Relaxed surfaces of Ni3MgO4 (Pm-3m)

Miller indices refer to the conventional cell with roughly a = 4.2 Å. A slab's termination, or an adsorbate's site, needn't be the most stable one. Unless it was free, the lattice is the bulk crystal's, which may come from another functional.

A (100) slab (4 Mg, 12 Ni and 16 O atoms), relaxed in r2SCAN+U with the first 8 atoms held:
32
Lattice="5.915 0 0 0 5.9192 0 0 0 20.596" pbc="T T F"
O 2.953 0 5.918
O 5.91 0 5.909
Ni 1.477 1.478 5.931
Ni 4.434 1.481 5.931
O 2.953 2.96 5.909
O 5.911 2.959 5.918
Ni 1.476 4.441 5.931
Ni 4.433 4.438 5.931
Ni 2.949 0 7.986
Mg 5.906 0 7.99
O 1.47 1.48 7.998
O 4.427 1.479 7.998
Mg 2.949 2.959 7.99
Ni 5.906 2.959 7.986
O 1.47 4.439 7.998
O 4.427 4.44 7.998
O 2.948 0 10.089
O 5.904 0 10.073
Ni 1.468 1.48 10.094
Ni 4.426 1.48 10.095
O 2.947 2.959 10.073
O 5.906 2.959 10.089
Ni 1.468 4.439 10.095
Ni 4.426 4.439 10.094
Ni 2.94 0 12.145
Mg 5.9 0 12.128
Mg 2.942 2.959 12.128
Ni 5.897 2.96 12.145
O 1.464 1.48 12.186
O 4.421 1.479 12.185
O 1.464 4.439 12.185
O 4.422 4.439 12.186

A (100) slab with H2O added as an adsorbate (2 H, 4 Mg, 12 Ni and 17 O atoms), relaxed in r2SCAN+U with the first 8 atoms held:
35
Lattice="5.915 0 0 0 5.9192 0 0 0 20.596" pbc="T T F"
O 2.953 0 5.918
O 5.91 0 5.909
Ni 1.477 1.478 5.931
Ni 4.434 1.481 5.931
O 2.953 2.96 5.909
O 5.911 2.959 5.918
Ni 1.476 4.441 5.931
Ni 4.433 4.438 5.931
Ni 2.948 0.001 7.984
Mg 5.906 0 7.992
O 1.471 1.482 7.999
O 4.425 1.481 7.999
Mg 2.949 2.958 7.998
Ni 5.905 2.959 7.984
O 1.471 4.437 7.998
O 4.425 4.438 7.998
O 2.95 0.003 10.087
O 5.902 0.002 10.061
Ni 1.471 1.481 10.098
Ni 4.422 1.481 10.1
O 2.948 2.954 10.1
O 5.904 2.952 10.089
Ni 1.47 4.435 10.09
Ni 4.423 4.434 10.092
Ni 5.902 2.964 12.133
Ni 2.933 5.905 12.127
Mg 5.905 5.907 12.108
O 1.454 1.466 12.188
O 4.442 1.455 12.221
Mg 2.92 2.991 12.224
O 1.451 4.448 12.169
O 4.43 4.447 12.166
H 3.874 1.913 13.924
O 3.287 2.577 14.351
H 2.558 2.073 14.726

A (100) slab with H2O added as an adsorbate (2 H, 4 Mg, 12 Ni and 17 O atoms), relaxed in r2SCAN+U with the first 8 atoms held:
35
Lattice="5.915 0 0 0 5.9192 0 0 0 20.596" pbc="T T F"
O 1.463 1.48 5.91
O 4.42 1.479 5.917
O 1.464 4.439 5.916
O 4.423 4.439 5.909
Ni 2.94 0.001 5.956
Mg 5.9 0 5.962
Mg 2.943 2.959 5.962
Ni 5.897 2.961 5.955
O 2.95 0.001 8.009
O 5.904 0.001 8.024
Ni 1.467 1.479 8.002
Ni 4.427 1.479 8.009
O 2.948 2.959 8.024
O 5.905 2.958 8.01
Ni 1.467 4.44 8.004
Ni 4.429 4.44 8.002
Ni 2.952 0.002 10.111
Mg 5.904 0.005 10.114
O 1.466 1.478 10.098
O 4.429 1.48 10.121
Mg 2.955 2.958 10.099
Ni 5.905 2.958 10.118
O 1.467 4.441 10.091
O 4.435 4.443 10.1
Ni 1.499 1.484 12.147
Ni 4.412 1.491 12.237
O 0.015 2.967 12.195
O 2.945 2.974 12.174
Ni 1.489 4.434 12.154
Ni 4.428 4.429 12.152
O 0.026 5.894 12.236
O 2.948 5.906 12.167
H 5.438 0.578 13.978
O 4.745 1.17 14.345
H 5.211 1.941 14.688

A (100) slab with H2O added as an adsorbate (2 H, 4 Mg, 12 Ni and 17 O atoms), relaxed in r2SCAN+U with the first 8 atoms held:
35
Lattice="5.915 0 0 0 5.9192 0 0 0 20.596" pbc="T T F"
O 2.953 0 5.918
O 5.91 0 5.909
Ni 1.477 1.478 5.931
Ni 4.434 1.481 5.931
O 2.953 2.96 5.909
O 5.911 2.959 5.918
Ni 1.476 4.441 5.931
Ni 4.433 4.438 5.931
Ni 2.947 0.001 7.985
Mg 5.909 0 7.991
O 1.469 1.481 8.002
O 4.428 1.48 7.996
Mg 2.948 2.959 7.99
Ni 5.907 2.96 7.99
O 1.469 4.438 7.997
O 4.428 4.44 8
O 2.942 0.001 10.083
O 5.914 0.001 10.07
Ni 1.467 1.482 10.102
Ni 4.43 1.479 10.091
O 2.942 2.956 10.069
O 5.908 2.958 10.107
Ni 1.467 4.435 10.101
Ni 4.428 4.438 10.089
Mg 2.971 2.961 12.105
Ni 2.951 5.911 12.139
Mg 5.893 5.908 12.11
O 1.491 1.457 12.247
O 4.419 1.466 12.159
Ni 5.881 2.967 12.212
O 1.477 4.44 12.201
O 4.413 4.452 12.173
H 0.972 2.068 13.963
O 0.319 2.698 14.343
H 0.833 3.486 14.554

A (100) slab with H2O added as an adsorbate (2 H, 4 Mg, 12 Ni and 17 O atoms, net moment 2 μB), relaxed in r2SCAN+U with the first 8 atoms held:
35
Lattice="5.915 0 0 0 5.9192 0 0 0 20.596" pbc="T T F"
O 1.463 1.48 5.91
O 4.42 1.479 5.917
O 1.464 4.439 5.916
O 4.423 4.439 5.909
Ni 2.94 0.001 5.956
Mg 5.9 0 5.962
Mg 2.943 2.959 5.962
Ni 5.897 2.961 5.955
O 5.902 0 8.026
Ni 1.463 1.479 8.004
Ni 4.423 1.48 8.006
O 2.943 2.961 8.024
O 5.903 2.96 8.011
Ni 1.463 4.44 8.006
Ni 4.425 4.44 8.004
O 2.945 5.918 8.009
Ni 2.948 0.003 10.112
Mg 5.896 0.007 10.119
O 1.46 1.479 10.103
O 4.424 1.481 10.107
Mg 2.95 2.956 10.101
Ni 5.899 2.956 10.12
O 1.462 4.44 10.101
O 4.429 4.442 10.104
Ni 1.496 1.483 12.154
Ni 4.403 1.493 12.243
O 2.931 2.977 12.177
O 5.911 2.954 12.202
Ni 1.483 4.433 12.158
Ni 4.42 4.425 12.159
O 0.026 5.884 12.237
O 2.952 5.915 12.168
H 5.45 0.541 13.922
O 4.811 1.164 14.345
H 5.338 1.941 14.569

A (100) slab with H2O added as an adsorbate (2 H, 4 Mg, 12 Ni and 17 O atoms), relaxed in r2SCAN+U with the first 8 atoms held:
35
Lattice="5.915 0 0 0 5.9192 0 0 0 20.596" pbc="T T F"
O 1.463 1.48 5.91
O 4.42 1.479 5.917
O 1.464 4.439 5.916
O 4.423 4.439 5.909
Ni 2.94 0.001 5.956
Mg 5.9 0 5.962
Mg 2.943 2.959 5.962
Ni 5.897 2.961 5.955
O 2.949 0 8.007
O 5.904 0.001 8.025
Ni 1.467 1.479 8
Ni 4.426 1.479 8.008
O 2.947 2.959 8.022
O 5.905 2.959 8.009
Ni 1.467 4.44 8.003
Ni 4.428 4.44 8
Ni 2.951 0 10.108
Mg 5.903 0.004 10.112
O 1.465 1.478 10.098
O 4.428 1.48 10.114
Mg 2.953 2.957 10.097
Ni 5.905 2.957 10.118
O 1.467 4.439 10.09
O 4.433 4.441 10.099
Ni 1.501 1.481 12.147
Ni 4.411 1.487 12.229
O 0.013 2.968 12.197
O 2.942 2.973 12.173
Ni 1.488 4.434 12.152
Ni 4.426 4.427 12.15
O 0.022 5.894 12.23
O 2.948 5.903 12.161
H 5.437 0.597 13.998
O 4.792 1.255 14.333
H 5.318 2.046 14.499

A (100) slab with H2O added as an adsorbate (2 H, 4 Mg, 12 Ni and 17 O atoms), relaxed in r2SCAN+U with the first 8 atoms held:
35
Lattice="5.915 0 0 0 5.9192 0 0 0 20.596" pbc="T T F"
O 2.953 0 5.918
O 5.91 0 5.909
Ni 1.477 1.478 5.931
Ni 4.434 1.481 5.931
O 2.953 2.96 5.909
O 5.911 2.959 5.918
Ni 1.476 4.441 5.931
Ni 4.433 4.438 5.931
Ni 2.949 0.001 7.983
Mg 5.906 0.001 7.991
O 1.472 1.482 7.997
O 4.426 1.481 8
Mg 2.949 2.959 7.997
Ni 5.906 2.958 7.984
O 1.471 4.437 7.998
O 4.426 4.438 7.996
O 2.951 0.005 10.085
O 5.903 0.004 10.06
Ni 1.472 1.482 10.097
Ni 4.423 1.482 10.099
O 2.948 2.956 10.097
O 5.905 2.954 10.087
Ni 1.47 4.437 10.089
Ni 4.424 4.436 10.09
Ni 5.901 2.966 12.131
Ni 2.936 5.906 12.125
Mg 5.906 5.909 12.109
O 1.455 1.467 12.185
O 4.444 1.456 12.223
Mg 2.922 2.997 12.219
O 4.432 4.448 12.158
O 1.451 4.451 12.17
H 3.86 1.922 13.933
O 3.245 2.569 14.346
H 2.485 2.046 14.623

A (100) slab with NH3 added as an adsorbate (3 H, 4 Mg, 1 N, 12 Ni and 16 O atoms), relaxed in r2SCAN+U with the first 8 atoms held:
36
Lattice="5.915 0 0 0 5.9192 0 0 0 20.596" pbc="T T F"
O 1.463 1.48 5.91
O 4.42 1.479 5.917
O 1.464 4.439 5.916
O 4.423 4.439 5.909
Ni 2.94 0.001 5.956
Mg 5.9 0 5.962
Mg 2.943 2.959 5.962
Ni 5.897 2.961 5.955
O 2.948 0.001 8.009
O 5.905 0.002 8.025
Ni 1.468 1.48 8.01
Ni 4.426 1.48 8.001
O 2.946 2.959 8.024
O 5.907 2.959 8.009
Ni 1.468 4.44 8
Ni 4.426 4.439 8.003
Ni 2.947 0.004 10.113
Mg 5.913 0.008 10.108
O 1.471 1.482 10.121
O 4.428 1.481 10.099
Mg 2.942 2.955 10.106
Ni 5.91 2.959 10.115
O 1.47 4.441 10.099
O 4.427 4.441 10.084
Ni 4.433 1.487 12.14
Ni 1.478 4.443 12.14
Ni 4.433 4.439 12.142
O 2.97 2.981 12.2
O 5.891 2.983 12.185
O 2.976 5.9 12.187
O 5.89 5.902 12.204
Ni 1.475 1.484 12.267
N 1.471 1.411 14.351
H 0.657 0.879 14.634
H 2.305 0.922 14.65
H 1.444 2.328 14.778

A (100) slab with NH3 added as an adsorbate (3 H, 4 Mg, 1 N, 12 Ni and 16 O atoms), relaxed in r2SCAN+U with the first 8 atoms held:
36
Lattice="5.915 0 0 0 5.9192 0 0 0 20.596" pbc="T T F"
O 2.953 0 5.918
O 5.91 0 5.909
Ni 1.477 1.478 5.931
Ni 4.434 1.481 5.931
O 2.953 2.96 5.909
O 5.911 2.959 5.918
Ni 1.476 4.441 5.931
Ni 4.433 4.438 5.931
O 1.47 1.478 8
O 4.425 1.477 7.999
Mg 2.948 2.959 7.988
Ni 5.905 2.959 7.986
O 1.47 4.439 7.999
O 4.425 4.44 8
Ni 2.948 5.918 7.993
Mg 5.905 5.918 7.988
Ni 1.471 1.474 10.093
Ni 4.419 1.473 10.099
O 2.946 2.958 10.065
O 5.905 2.957 10.077
Ni 1.471 4.441 10.097
Ni 4.421 4.44 10.097
O 2.946 5.916 10.119
O 5.903 5.917 10.064
Mg 2.94 2.955 12.088
Ni 5.898 2.954 12.131
Mg 5.902 5.918 12.087
O 1.446 1.496 12.194
O 4.434 1.489 12.197
O 1.45 4.422 12.198
O 4.443 4.416 12.199
Ni 2.943 5.914 12.263
N 2.96 5.874 14.37
H 3.727 5.286 14.672
H 2.095 5.48 14.718
H 3.082 0.88 14.76

A (100) slab with NH3 added as an adsorbate (3 H, 4 Mg, 1 N, 12 Ni and 16 O atoms), relaxed in r2SCAN+U with the first 8 atoms held:
36
Lattice="5.915 0 0 0 5.9192 0 0 0 20.596" pbc="T T F"
O 2.953 0 5.918
O 5.91 0 5.909
Ni 1.477 1.478 5.931
Ni 4.434 1.481 5.931
O 2.953 2.96 5.909
O 5.911 2.959 5.918
Ni 1.476 4.441 5.931
Ni 4.433 4.438 5.931
Ni 2.949 0.001 7.984
Mg 5.907 0.001 7.991
O 1.473 1.483 8.001
O 4.426 1.482 7.997
Mg 2.95 2.96 7.999
Ni 5.907 2.96 7.984
O 1.473 4.437 7.997
O 4.426 4.438 8
O 2.95 0 10.087
O 5.906 0 10.056
Ni 1.474 1.483 10.098
Ni 4.423 1.483 10.097
O 2.948 2.959 10.102
O 5.908 2.958 10.086
Ni 1.474 4.435 10.095
Ni 4.423 4.435 10.096
Ni 5.897 2.962 12.125
Ni 2.941 5.918 12.126
Mg 5.901 5.917 12.095
O 1.449 1.463 12.198
O 4.438 1.465 12.184
Mg 2.947 2.969 12.24
O 1.451 4.453 12.18
O 4.438 4.454 12.19
N 2.912 2.828 14.468
H 2.13 2.212 14.653
H 3.759 2.369 14.778
H 2.788 3.684 14.993

A (100) slab with NH3 added as an adsorbate (3 H, 4 Mg, 1 N, 12 Ni and 16 O atoms, net moment 2 μB), relaxed in r2SCAN+U with the first 8 atoms held:
36
Lattice="5.915 0 0 0 5.9192 0 0 0 20.596" pbc="T T F"
O 1.463 1.48 5.91
O 4.42 1.479 5.917
O 1.464 4.439 5.916
O 4.423 4.439 5.909
Ni 2.94 0.001 5.956
Mg 5.9 0 5.962
Mg 2.943 2.959 5.962
Ni 5.897 2.961 5.955
O 2.946 0.002 8.009
O 5.907 0.002 8.025
Ni 1.468 1.48 8.005
Ni 4.425 1.48 8.003
O 2.945 2.958 8.025
O 5.908 2.957 8.009
Ni 1.468 4.44 8.002
Ni 4.426 4.439 8.004
Ni 2.948 0.001 10.116
Mg 5.913 0.007 10.108
O 1.47 1.481 10.128
O 4.427 1.48 10.099
Mg 2.942 2.954 10.107
Ni 5.907 2.96 10.115
O 1.47 4.44 10.099
O 4.427 4.441 10.079
Ni 4.434 1.486 12.141
Ni 1.476 4.44 12.142
Ni 4.434 4.438 12.143
Ni 1.472 1.484 12.249
O 2.971 2.98 12.198
O 5.881 2.992 12.181
O 2.986 5.888 12.188
O 5.889 5.902 12.202
N 1.497 1.385 14.306
H 2.263 0.76 14.526
H 0.629 0.971 14.624
H 1.645 2.276 14.762

A (100) slab with NH3 added as an adsorbate (3 H, 4 Mg, 1 N, 12 Ni and 16 O atoms), relaxed in r2SCAN+U with the first 8 atoms held:
36
Lattice="5.915 0 0 0 5.9192 0 0 0 20.596" pbc="T T F"
O 1.463 1.48 5.91
O 4.42 1.479 5.917
O 1.464 4.439 5.916
O 4.423 4.439 5.909
Ni 2.94 0.001 5.956
Mg 5.9 0 5.962
Mg 2.943 2.959 5.962
Ni 5.897 2.961 5.955
O 2.947 0.001 8.009
O 5.905 0.001 8.024
Ni 1.468 1.48 8.009
Ni 4.426 1.48 8.001
O 2.946 2.959 8.023
O 5.907 2.959 8.009
Ni 1.468 4.44 8.001
Ni 4.426 4.439 8.002
Ni 2.946 0.003 10.114
Mg 5.912 0.006 10.106
O 1.47 1.48 10.12
O 4.427 1.479 10.097
Mg 2.942 2.954 10.105
Ni 5.909 2.957 10.114
O 1.469 4.44 10.097
O 4.427 4.44 10.083
Ni 4.433 1.485 12.138
Ni 1.476 4.44 12.139
Ni 4.433 4.437 12.141
O 2.971 2.98 12.195
O 5.892 2.978 12.184
O 2.974 5.899 12.19
O 5.889 5.899 12.2
Ni 1.474 1.484 12.267
N 1.489 1.378 14.349
H 2.29 0.808 14.593
H 0.644 0.898 14.634
H 1.553 2.271 14.819
